Relaxed crystal structures

LaSF (P4/nmm), relaxed in r2SCAN+D4:
{"group": "P4/nmm", "origin": 2, "cell": {"a": 4.044, "c": 6.949}, "sites": [["La", "2c", 0.25, 0.25, 0.23], ["F", "2a", 0.75, 0.25, 0], ["S", "2c", 0.25, 0.25, 0.6516]]}

LaSI (P4/nmm), relaxed in r2SCAN+D4:
{"group": "P4/nmm", "origin": 2, "cell": {"a": 4.828, "c": 7.917}, "sites": [["La", "2c", 0.25, 0.25, 0.1884], ["S", "2a", 0.75, 0.25, 0], ["I", "2c", 0.25, 0.25, 0.6239]]}

CuKrAt (P4/nmm), relaxed in r2SCAN+D4:
{"group": "P4/nmm", "origin": 2, "cell": {"a": 4.141, "c": 12.439}, "sites": [["Cu", "2a", 0.75, 0.25, 0], ["At", "2c", 0.25, 0.25, 0.1438], ["Kr", "2c", 0.25, 0.25, 0.6096]]}

CuXeI (P4/nmm), relaxed in r2SCAN+D4:
{"group": "P4/nmm", "origin": 2, "cell": {"a": 4.124, "c": 13.044}, "sites": [["Cu", "2a", 0.75, 0.25, 0], ["I", "2c", 0.25, 0.25, 0.1275], ["Xe", "2c", 0.25, 0.25, 0.6268]]}

CuXeI (P21/c), relaxed in r2SCAN+D4:
{"group": "P2_1/c", "cell": {"a": 13.069, "b": 4.144, "c": 8.233, "beta": 90.61}, "sites": [["Cu", "4e", 0.0005, 0.1766, 0.359], ["Xe", "4e", 0.3734, 0.7423, 0.8726], ["I", "4e", 0.1259, 0.194, 0.1136]]}
